Relaxed surfaces of PoTh3O8 (Pm-3m)

Miller indices refer to the conventional cell with roughly a = 5.6 Å. A slab's termination, or an adsorbate's site, needn't be the most stable one. Unless it was free, the lattice is the bulk crystal's, which may come from another functional.

A (111) slab (32 O, 4 Po and 12 Th atoms), relaxed in r2SCAN with the first 24 atoms held:
48
Lattice="7.8722 0 0 3.9361 6.8175 0 0 0 26.912" pbc="T T F"
O 3.936 2.273 11.024
O 7.872 2.252 11.053
O 5.886 5.692 11.053
O 9.858 5.692 11.053
Po 0 0 11.849
Th 3.936 0 11.849
Th 1.968 3.409 11.849
Th 5.904 3.409 11.849
O 1.95 1.126 12.645
O 5.922 1.126 12.645
O 3.936 4.566 12.645
O 7.872 4.545 12.674
O 0 0 14.238
O 5.922 3.419 14.267
O 9.822 3.419 14.267
O 7.872 6.797 14.267
Th 1.968 1.136 15.063
Th 5.904 1.136 15.063
Th 3.936 4.545 15.063
Po 7.872 4.545 15.063
O 3.936 2.273 15.888
O 7.872 2.293 15.859
O 5.922 5.671 15.859
O 9.822 5.671 15.859
O 1.835 1.059 7.865
O 6.038 1.059 7.865
O 3.936 4.699 7.865
O 7.872 4.545 8.035
Th 7.872 2.222 8.631
Th 5.861 5.706 8.631
Th 9.884 5.706 8.631
Po 3.936 2.273 8.811
O 3.936 0.146 9.462
O 2.094 3.336 9.462
O 5.778 3.336 9.462
O 0 0 9.605
O 7.872 4.545 17.307
O 2.094 1.209 17.45
O 5.778 1.209 17.45
O 3.936 4.399 17.45
Po 3.936 2.273 18.101
Th 7.872 2.323 18.281
Th 5.947 5.656 18.281
Th 9.797 5.656 18.281
O 0 0 18.877
O 6.038 3.486 19.047
O 9.707 3.486 19.047
O 7.872 6.664 19.047

A (221) slab (48 O, 6 Po and 18 Th atoms), relaxed in r2SCAN with the first 28 atoms held:
72
Lattice="7.8722 0 0 3.9361 11.8083 0 0 0 26.7698" pbc="T T F"
O 1.95 3.924 11.538
O 5.922 3.924 11.538
O 3.936 9.834 11.521
O 7.872 9.822 11.555
Th 5.904 11.152 12.006
Th 9.84 11.152 12.006
O 3.936 0.662 12.491
O 7.872 0.674 12.457
O 5.922 6.572 12.474
O 9.822 6.572 12.474
Th 3.936 7.872 12.934
Po 7.872 7.872 12.934
O 3.936 3.262 13.41
O 7.872 3.274 13.376
O 5.922 9.172 13.393
O 9.822 9.172 13.393
Th 1.968 4.592 13.861
Th 5.904 4.592 13.861
O 1.986 0.012 14.329
O 5.886 0.012 14.329
O 3.936 5.91 14.346
O 7.872 5.922 14.313
Po 3.936 1.312 14.789
Th 7.872 1.312 14.789
O 1.986 2.612 15.249
O 5.886 2.612 15.249
O 7.872 8.522 15.232
O 3.936 8.51 15.266
O 7.872 10.996 7.853
O 3.936 11.122 7.891
Th 1.955 0.519 8.42
Th 5.917 0.519 8.42
O 3.936 1.756 8.738
O 7.872 1.875 8.806
O 5.802 7.904 8.829
O 9.942 7.904 8.829
Po 3.936 9.059 9.347
Th 7.872 9.175 9.251
O 7.872 4.638 9.74
O 5.948 10.503 9.733
O 9.796 10.503 9.733
O 3.936 4.735 9.79
Th 1.967 5.904 10.199
Th 5.905 5.904 10.199
O 1.966 1.305 10.565
O 5.907 1.305 10.565
O 7.872 7.231 10.647
O 3.936 7.283 10.662
Po 7.872 2.713 10.881
Th 3.936 2.636 10.992
Th 5.926 9.77 15.828
Th 9.819 9.77 15.828
O 2.022 5.264 16.113
O 5.851 5.264 16.113
O 7.872 11.127 16.279
O 3.936 11.162 16.258
Po 3.936 6.5 16.531
Th 7.872 6.557 16.62
O 3.936 1.984 16.942
O 5.928 7.786 17.052
O 9.816 7.786 17.052
O 7.872 1.852 17.175
Th 2.004 3.348 17.572
Th 5.868 3.348 17.572
O 7.872 4.575 17.908
O 3.936 4.668 17.956
O 5.781 10.801 18.069
O 9.963 10.801 18.069
Po 7.872 0.031 18.272
Th 3.936 0.272 18.444
O 2.259 1.653 18.996
O 5.614 1.653 18.996
